Relaxed structures: amorphous In50Zr26Ga24 oxide

A learned potential made each cell by melting and quenching, and DFT then relaxed it at 0 K.

A cell of the glass, with its volume free (Ga9In19O62Zr10), relaxed in r2SCAN+rVV10:
100
Lattice="10.8352 0 0 0 10.8352 0 0 0 10.8352" pbc="T T T"
Zr 1.652 0.908 0.186
O 7 6.021 0.211
O 9.613 5.166 0.266
O 5.002 7.98 0.259
O 7.949 8.548 0.327
O 5.63 2.423 0.405
O 2.871 2.598 0.439
O 8.523 2.765 0.424
O 1.522 5.597 0.371
O 10.408 7.792 0.436
O 6.9 0.213 0.518
O 0.005 10.522 0.604
O 3.93 5.378 0.983
O 2.475 8.01 1.098
Ga 3.773 9.414 1.122
Ga 7.187 1.869 1.329
In 8.675 6.692 1.527
In 10.185 3.626 1.731
Zr 4.296 3.299 1.774
In 5.611 6.308 1.83
O 2.334 10.653 1.754
In 6.891 9.449 1.875
In 0.508 8.882 2.03
Zr 2.344 6.202 2.345
O 4.954 9.561 2.524
O 5.915 4.285 2.562
O 0.683 2.16 2.666
O 7.057 7.458 2.791
O 0.657 5.042 2.908
O 8.888 4.782 3.049
O 4.155 1.888 3.133
O 7.626 1.906 3.113
O 3.079 4.378 3.242
O 9.716 7.621 3.156
Ga 1.603 0.546 3.368
O 4.188 6.769 3.46
O 1.563 7.583 3.6
O 7.903 10.077 3.583
O 0.408 10.042 3.786
In 7.31 3.797 4.08
In 1.421 3.461 4.202
O 2.998 10.232 4.3
In 10.279 6 4.397
In 4.667 8.64 4.438
Ga 7.22 0.682 4.551
In 8.161 8.266 4.58
O 2.001 1.592 4.917
In 4.181 5.039 4.887
Zr 4.15 1.026 4.961
O 5.66 10.458 5.168
O 6.01 2.152 5.278
O 6.134 5.057 5.297
Zr 1.418 8.937 5.295
O 0.167 4.468 5.736
O 8.715 6.551 5.823
O 6.363 7.972 5.823
O 9.779 9.016 5.938
O 8.258 3.655 6.02
O 2.735 3.762 5.993
O 3.344 8.735 6.147
O 0.71 7.054 6.159
O 8.03 0.514 6.302
O 3.483 6.206 6.421
O 10.551 1.723 6.625
O 1.18 10.474 6.7
Ga 9.884 3.436 6.863
Zr 6.944 5.886 6.922
O 3.647 0.978 6.987
Zr 1.785 1.82 7.017
In 6.552 9.959 7.145
In 6.908 2.427 7.211
Zr 1.794 5.392 7.173
Zr 9.945 10.647 7.158
Zr 9.822 7.461 7.492
Ga 4.162 7.65 7.453
O 1.129 3.487 8.063
O 6.547 4.221 8.177
O 5.575 6.683 8.232
O 8.017 8.918 8.275
O 5.038 9.233 8.301
In 3.082 10.11 8.309
O 6.21 0.947 8.502
O 0.253 6.136 8.544
O 8.365 6.307 8.467
O 10.604 9.039 8.468
O 9.13 3.347 8.585
O 2.736 8.028 8.698
O 2.972 5.237 8.876
O 1.774 0.846 8.995
O 9.35 0.52 9.055
In 6.626 7.843 9.642
Ga 9.613 2.109 9.843
In 7.884 4.625 9.791
In 1.914 3.877 9.992
Ga 5.496 0.815 10.188
In 9.479 9.547 10.172
Ga 0.061 6.296 10.348
In 3.368 6.791 10.252
O 3.859 10.721 10.484
O 0.307 2.594 10.772

A cell of the glass, with its volume free (Ga9In19O62Zr10), relaxed in r2SCAN+rVV10:
100
Lattice="10.8124 0 0 0 10.8124 0 0 0 10.8124" pbc="T T T"
O 1.15 0.194 0.031
O 1.711 3.6 0.04
In 10.094 6.807 0.069
O 3.815 1.241 0.485
Zr 2.387 7.853 0.526
Zr 3.644 3.35 0.746
Ga 10.209 10.621 0.875
O 9.98 4.843 1.011
O 6.686 6.26 0.974
O 7.265 3.408 1.222
O 8.279 10.1 1.157
Ga 2.49 0.228 1.264
In 7.561 1.328 1.507
Zr 0.139 3.188 1.473
O 3.762 5.443 1.511
O 9.782 1.519 1.556
O 8.869 7.378 1.58
O 1.13 6.861 1.726
Zr 7.008 8.456 1.721
O 2.995 9.35 1.889
In 8.279 4.97 2.212
Ga 5.372 5.876 2.247
O 0.09 9.543 2.205
O 1.602 1.23 2.589
O 1.819 3.678 2.647
O 4.566 2.913 2.686
O 5.245 7.661 2.665
O 5.846 10.048 2.697
In 10.289 7.718 3.085
In 2.409 5.658 3.152
O 9.862 3.669 3.418
O 6.502 5.12 3.538
O 7.497 1.343 3.559
O 7.9 8.662 3.677
Zr 4.113 9.165 3.672
Zr 2.962 2.321 3.813
O 3.743 0.488 3.931
O 9.078 6.106 3.863
In 0.725 10.559 3.878
Ga 7.123 10.377 3.965
O 0.839 6.22 4.327
O 3.147 7.338 4.393
In 5.676 3.402 4.546
O 3.648 4.535 4.613
In 9.088 2.231 4.687
In 7.511 6.891 4.907
O 10.649 8.68 4.909
O 2.237 9.65 4.941
O 10.104 0.542 5.05
Zr 10.252 5.094 5.285
O 5.623 7.149 5.542
O 2.07 1.68 5.593
O 4.808 9.683 5.592
O 7.434 3.021 5.718
O 7.314 10.403 5.747
Ga 4.222 5.945 5.796
Zr 1.559 7.789 5.813
O 4.845 1.897 5.939
Zr 3.437 0.173 6.203
O 10.508 3.277 6.159
In 9.385 9.855 6.323
O 8.445 5.465 6.379
O 5.314 4.61 6.649
O 0.2 6.377 6.639
O 8.152 8.103 6.644
In 6.762 1.186 6.942
In 6.148 8.744 6.878
Ga 1.113 2.439 6.961
O 2.931 6.593 6.985
Ga 7.115 4.399 7.19
O 2.535 9.186 7.424
O 8.717 0.695 7.598
O 2.288 3.641 7.741
O 10.735 8.909 7.674
In 4.339 3.038 7.906
In 9.459 6.985 7.878
O 3.82 0.913 8.146
O 0.714 1.02 8.087
O 6.516 2.81 8.185
O 5.253 7.534 8.347
O 6.245 10.306 8.285
Ga 3.438 7.769 8.424
Ga 9.84 1.361 8.867
O 7.413 5.158 8.928
Zr 1.147 9.909 9.003
In 1.634 4.951 9.172
O 10.6 5.791 9.204
O 8.439 7.821 9.568
O 9.497 2.813 9.833
O 2.852 6.568 9.789
In 6.533 6.843 9.781
In 7.788 9.961 9.754
O 9.813 10.511 9.813
O 4.532 3.753 9.915
O 3.163 9.276 9.877
In 4.817 10.787 9.86
In 7.448 3.284 9.987
O 6.745 1.051 10.413
O 0.719 8.35 10.354
O 6.084 8.931 10.738

A cell of the glass, with its volume free (Ga9In19O62Zr10), relaxed in r2SCAN+rVV10:
100
Lattice="10.9797 0 0 0 10.9797 0 0 0 10.9797" pbc="T T T"
Ga 6.411 6.296 0.315
In 7.198 3.062 0.535
Zr 10.097 6.86 0.453
O 5.458 1.939 0.595
Zr 3.47 2.75 0.792
Zr 3.385 5.956 0.83
O 8.177 6.003 0.789
O 1.501 1.988 1.076
O 10.956 8.427 1.23
O 9.996 1.051 1.527
O 5.176 7.126 1.502
O 7.921 8.836 1.481
O 2.161 9.888 1.689
Zr 10.507 3.068 1.808
O 6.425 4.549 1.924
O 3.739 4.303 2.076
O 10.286 5.317 2.138
In 8.572 10.66 2.145
Ga 2.044 0.63 2.243
O 8.548 3.169 2.164
O 2.249 6.736 2.222
O 3.735 1.312 2.474
In 6.157 8.433 2.794
Zr 8.119 5.198 2.861
O 6.499 10.529 2.978
In 0.623 9.105 3.1
O 7.719 7.151 3.432
Ga 5.136 0.662 3.512
O 0.633 3.358 3.488
In 5.185 4.06 3.542
O 1.077 0.365 3.754
O 9.53 9.8 3.827
Ga 0.025 5.235 3.914
In 2.903 6.808 4.134
O 10.614 7.378 4.232
O 5.7 2.243 4.272
O 2.204 8.81 4.399
O 9.337 4.674 4.487
Ga 8.897 8.065 4.457
Ga 0.564 1.874 4.624
O 4.796 7.846 4.572
O 6.74 5.04 4.652
O 3.939 5.056 4.933
O 1.362 5.643 5.106
O 4.584 10.958 5.194
O 10.008 1.381 5.534
O 7.861 8.723 5.849
In 5.432 6.327 5.865
Zr 3.372 9.443 5.932
In 9.094 10.561 5.87
O 1.116 2.719 6.159
In 5.282 1.788 6.286
In 8.223 4.647 6.253
In 0.361 7.217 6.298
O 7.311 0.619 6.44
In 2.579 4.238 6.456
O 2.418 7.696 6.708
O 9.508 6.36 6.784
O 10.44 9.177 6.805
O 2.339 10.72 6.976
O 6.499 3.29 7.095
Ga 10.597 2.188 7.188
O 3.546 2.459 7.227
O 6.838 5.991 7.346
O 5.049 9.032 7.378
Ga 6.474 10.224 7.363
O 9.185 3.316 7.554
O 4.066 5.62 7.592
In 8.148 7.52 7.819
O 1.281 5.195 7.856
O 9.668 0.768 8.218
Zr 7.738 2.014 8.36
O 7.902 9.554 8.353
O 5.865 0.798 8.461
Zr 2.438 1.024 8.48
In 5.599 4.661 8.613
In 2.403 6.766 8.583
O 0.767 2.281 8.789
Zr 10.423 9.515 8.805
O 1.037 8.361 9.058
O 7.122 3.649 9.538
In 4.832 8.717 9.515
In 0.81 4.233 9.639
O 9.374 7.792 9.643
O 3.466 10.375 9.638
O 0.865 10.902 9.659
O 6.546 7.5 9.794
O 3.587 1.907 9.905
Ga 5.045 0.669 10.195
Zr 10.287 1.195 10.329
O 8.22 1.55 10.297
O 3.282 7.541 10.326
O 0.632 6.086 10.525
In 7.732 9.22 10.461
O 5.082 5.225 10.573
O 9.546 10.284 10.553
O 10.343 3.3 10.814
O 2.592 4.337 10.758
In 1.872 9.267 10.771
O 5.852 10.079 10.753

A cell of the glass, with its volume free (Ga9In19O62Zr10), relaxed in r2SCAN+rVV10:
100
Lattice="10.9268 0 0 0 10.9268 0 0 0 10.9268" pbc="T T T"
Zr 4.216 0.534 0.063
In 7.746 4.223 0.095
Zr 9.679 1.02 0.2
In 0.491 4.346 0.307
O 2.68 4.907 0.322
O 2.83 8.729 0.257
Ga 4.165 3.847 0.351
O 0.862 6.571 0.414
O 5.408 9.828 0.799
O 8.073 0.092 0.993
O 0.221 2.29 1.084
O 7.18 6.028 1.182
O 4.369 7.173 1.433
O 5.476 1.475 1.498
O 2.688 0.013 1.566
O 10.859 10.627 1.581
O 7.772 3.271 2.015
O 4.924 4.326 1.995
O 9.732 7.681 2.014
O 10.501 4.77 2.198
Zr 3.509 8.978 2.254
Ga 6.001 2.932 2.495
In 0.835 6.417 2.535
In 6.578 10.774 2.518
Zr 1.3 1.349 2.622
O 1.482 8.462 2.649
Ga 10.678 9.155 2.662
Ga 4.435 5.943 2.838
Zr 7.799 7.148 2.808
O 2.669 5.416 3.242
O 2.768 2.339 3.313
In 9.382 3.455 3.325
O 7.441 8.979 3.305
O 4.743 10.166 3.458
O 3.83 7.718 3.859
O 10.843 2.167 4.043
O 5.991 6.265 3.965
O 7.658 0.731 4.116
O 5.478 2.397 4.16
In 3.878 0.886 4.254
O 1.757 10.92 4.296
O 8.736 6.422 4.375
O 10.145 9.206 4.45
O 0.546 6.403 4.631
O 8.08 3.444 4.949
Ga 2.163 5.572 4.979
Ga 6.855 2.026 5.347
In 8.183 10.035 5.272
Ga 0.621 10.083 5.41
In 7.069 5.154 5.488
Zr 4.859 7.775 5.52
Zr 10.098 7.111 5.905
O 1.979 4.049 6.005
O 6.422 9.037 5.977
In 0.387 2.267 6.087
O 4.564 1.007 6.209
O 3.072 6.604 6.225
O 10.468 0.261 6.445
O 5.764 3.677 6.517
In 3.778 2.906 6.613
O 0.818 8.717 6.68
O 7.259 0.822 6.767
O 8.524 6.056 6.819
O 5.791 6.385 6.792
O 3.885 9.075 6.832
O 9.017 8.767 6.901
O 2.066 1.735 7.18
O 0.076 5.976 7.342
Ga 2.432 8.062 7.284
O 9.847 2.901 7.359
In 5.4 10.533 7.48
In 7.316 7.675 7.642
In 1.908 5.117 7.969
In 10.221 10.042 8.196
In 8.222 1.906 8.272
O 3.751 4.169 8.32
In 9.495 4.75 8.256
O 7.536 3.847 8.413
Zr 5.739 4.839 8.442
O 6.3 9.063 8.732
O 2.261 7.064 8.796
In 1.841 1.905 9.22
O 0.865 3.795 9.246
O 7.274 6.221 9.191
O 8.611 0.055 9.294
O 5.646 0.547 9.469
O 2.807 0.022 9.578
O 0.189 0.605 9.673
O 4.839 6.457 9.791
O 10.721 8.852 9.817
O 8.838 2.583 10.31
O 5.758 3.913 10.324
O 9.556 5.267 10.329
Zr 7 10.095 10.36
Zr 3.021 6.821 10.667
Ga 6.402 6.969 10.67
O 3.261 2.331 10.797
In 9.797 7.304 10.826
In 1.313 10.008 10.787
O 7.783 8.269 10.893

A cell of the glass, with its volume free (Ga9In19O62Zr10), relaxed in r2SCAN+rVV10:
100
Lattice="10.8568 0 0 0 10.8568 0 0 0 10.8568" pbc="T T T"
Ga 7.438 6.655 0.14
O 9.635 2.642 0.271
In 2.511 3.658 0.303
O 1.52 8.74 0.269
O 6.371 9.664 0.31
O 2.614 5.927 0.355
O 9.503 10.603 0.432
O 8.41 5.152 0.585
O 10.725 6.612 0.703
O 0.957 1.169 0.79
In 7.665 3.266 0.791
O 6.637 1.519 0.857
O 5.598 5.652 1.025
O 0.819 4.027 1.468
O 7.691 7.619 1.681
In 4.774 1.598 1.803
Zr 1.698 7.138 1.774
In 1.212 10.342 2.024
Zr 10.582 2.39 2.113
O 10.664 8.688 2.095
In 6.449 9.156 2.316
O 4.025 3.577 2.39
In 9.487 6.919 2.518
O 8.62 2.402 2.708
Ga 4.939 5.204 2.726
O 5.098 10.646 2.781
O 2.905 0.972 2.884
O 3.37 6.237 2.935
O 2.551 8.892 2.868
O 10.836 0.681 3.203
O 9.352 4.922 3.258
O 7.925 10.209 3.356
O 0.744 6.498 3.466
Ga 7.689 1.197 3.748
O 0.824 3.195 4.022
O 6.274 5.551 4.002
O 5.057 8.425 3.964
O 6.077 2.066 4.055
In 2.883 2.748 4.052
Zr 3.654 10.302 4.148
Ga 0.188 4.916 4.185
Ga 3.399 7.431 4.28
O 8.429 7.475 4.362
Zr 8.154 5.285 4.877
Zr 8.976 9.395 4.956
In 0.157 1.178 5.172
O 8.744 0.746 5.303
O 4.113 3.746 5.335
O 2.294 0.991 5.413
In 6.178 7.458 5.397
O 2.732 8.678 5.479
O 10.845 9.98 5.601
Ga 5.851 2.944 5.72
O 10.062 5.393 5.677
O 4.206 6.553 5.869
O 7.697 3.651 5.956
O 7.256 9.3 6.034
O 4.507 10.742 5.954
O 10.396 2.586 6.523
O 7.417 6.38 6.719
O 9.623 8.111 6.931
O 6.411 1.531 6.952
In 8.481 1.944 7.041
O 1.623 4.982 6.959
Ga 3.624 8.091 7.029
Ga 6.082 10.525 6.975
Zr 3.668 4.882 7.167
Zr 3.015 0.617 7.351
O 5.562 4.078 7.361
In 10.651 6.194 7.449
O 5.316 8.655 7.522
In 0.435 9.319 7.486
O 3.235 2.623 7.613
In 1.095 3.113 7.703
In 7.802 8.124 8.031
O 2.56 9.382 8.088
O 1.145 0.943 8.164
In 7.339 4.841 8.262
O 3.363 6.742 8.334
O 7.121 10.072 8.59
O 4.624 0.455 8.661
O 9.445 4.985 8.65
O 0.649 7.49 8.845
O 8.927 1.338 8.944
In 5.011 2.565 9.1
O 3.874 4.453 9.331
O 10.688 9.972 9.293
O 6.399 6.513 9.414
Ga 2.291 8.04 9.535
In 5.174 9.508 9.546
O 0.891 3.313 9.716
O 6.852 3.364 9.65
Zr 10.717 1.107 9.914
O 8.652 7.758 9.918
Zr 4.459 6.138 10.263
In 7.71 0.249 10.394
O 3.973 8.132 10.438
In 10.342 4.724 10.615
O 3.863 2.139 10.848
Zr 10.234 8.683 10.805

A cell of the glass, with its volume free (Ga9In19O62Zr10), relaxed in r2SCAN+rVV10:
100
Lattice="10.9025 0 0 0 10.9025 0 0 0 10.9025" pbc="T T T"
In 5.972 1.21 0.074
O 1.319 0.826 0.449
O 3.155 9.881 0.388
O 3.813 1.678 0.693
O 7.759 6.386 0.689
Ga 9.474 7.101 0.693
O 5.941 3.179 1.088
O 0.337 4.004 1.091
O 2.935 4.714 1.075
In 2.835 7.995 1.13
O 4.86 7.624 1.208
O 1.25 6.771 1.469
O 7.854 9.303 1.526
O 5.416 10.728 1.538
O 9.915 1.626 1.554
O 8.256 4.157 1.92
Zr 4.038 3.388 1.973
Ga 0.474 0.546 2.086
Zr 3.443 0.122 2.164
Ga 9.885 3.328 2.21
In 6.003 8.917 2.439
O 9.751 6.881 2.524
O 10.412 9.989 2.508
In 8.542 0.069 2.671
In 1.27 5.067 2.835
O 2.197 9.245 2.845
O 7.014 1.511 2.859
Ga 6.837 3.306 2.93
O 1.862 1.318 3.001
O 5.417 4.555 3.142
Zr 8.091 5.959 3.267
In 0.262 8.27 3.385
O 4.301 1.806 3.462
O 6.724 7.3 3.554
O 10.547 3.916 3.803
O 2.883 4.043 3.784
O 4.489 10.181 3.811
Ga 5.78 0.688 4.049
O 7.048 10.025 4.142
O 1.325 6.615 4.279
O 9.292 1.039 4.384
O 7.676 4.138 4.436
O 4.223 7.579 4.49
In 4.271 5.516 4.65
In 2.606 2 4.907
In 2.98 9.202 4.899
O 8.653 6.36 5.161
O 10.457 8.825 5.329
In 10.047 2.59 5.478
In 6.051 8.189 5.462
O 1.999 0.032 5.576
O 6.334 1.324 5.675
In 8.098 10.898 5.848
Ga 1.559 6.451 6.102
O 1.068 2.932 6.154
O 5.818 6.174 6.188
Zr 7.515 4.847 6.331
O 3.047 5.319 6.49
O 2.099 8.182 6.545
Zr 9.377 7.653 6.603
O 7.698 8.858 6.606
O 3.624 2.331 6.862
O 4.911 9.351 6.949
In 0.503 10.312 6.888
O 9.773 0.796 6.954
O 8.886 3.407 7.131
O 0.035 6.152 7.066
O 5.92 3.937 7.206
In 5.559 1.87 7.545
Zr 2.227 3.511 7.726
O 8.298 6.145 7.765
O 7.258 0.347 7.854
O 10.367 8.825 8.043
Zr 4.836 5.497 8.073
In 3.221 8.597 8.22
Ga 6.128 9.836 8.272
In 9.833 4.991 8.543
O 1.967 10.22 8.546
Zr 8.613 1.672 8.726
O 4.724 7.391 8.851
O 3.234 4.793 9.029
O 0.7 4.116 9.124
O 4.868 0.274 9.159
O 2.067 2.152 9.26
O 10.325 1.072 9.439
O 6.672 2.495 9.367
Ga 0.193 8.115 9.534
O 7.004 8.91 9.624
O 6.081 5.347 9.659
O 1.965 7.597 9.799
Zr 2.884 0.456 9.937
O 9.161 3.439 9.945
O 10.442 6.366 10.124
O 7.98 0.6 10.538
Zr 0.312 2.433 10.473
In 1.639 5.5 10.526
In 6.107 7.237 10.514
Ga 8.308 9.732 10.699
In 7.344 4.176 10.76
O 9.91 8.78 10.826
